Relaxed crystal structures

PbVO3 (P4mm), relaxed in PBE:
{"group": "P4mm", "cell": {"a": 3.805, "c": 5.004}, "sites": [["Pb", "1a", 0, 0, 0], ["V", "1b", 0.5, 0.5, 0.4192], ["O", "1b", 0.5, 0.5, 0.7486], ["O", "2c", 0.5, 0, 0.2949]]}

Al3VO6 (R3), relaxed in PBE:
{"group": "R3", "cell": {"a": 4.887, "c": 13.302}, "sites": [["V", "3a", 0, 0, 0.35], ["Al", "3a", 0, 0, 0.1445], ["Al", "3a", 0, 0, 0.6445], ["Al", "3a", 0, 0, 0.8478], ["O", "9b", 0.3103, -0.0039, 0.2443], ["O", "9b", 0.0181, -0.2893, 0.7478]]}

Al2VO4 (Imma), relaxed in PBE:
{"group": "Imma", "cell": {"a": 5.686, "b": 5.915, "c": 8.372}, "sites": [["Al", "4a", 0, 0, 0], ["Al", "4c", 0.25, 0.25, 0.25], ["V", "4e", 0, 0.25, 0.6471], ["O", "8h", 0, 0.0357, 0.2297], ["O", "8i", 0.2269, 0.25, 0.0167]]}
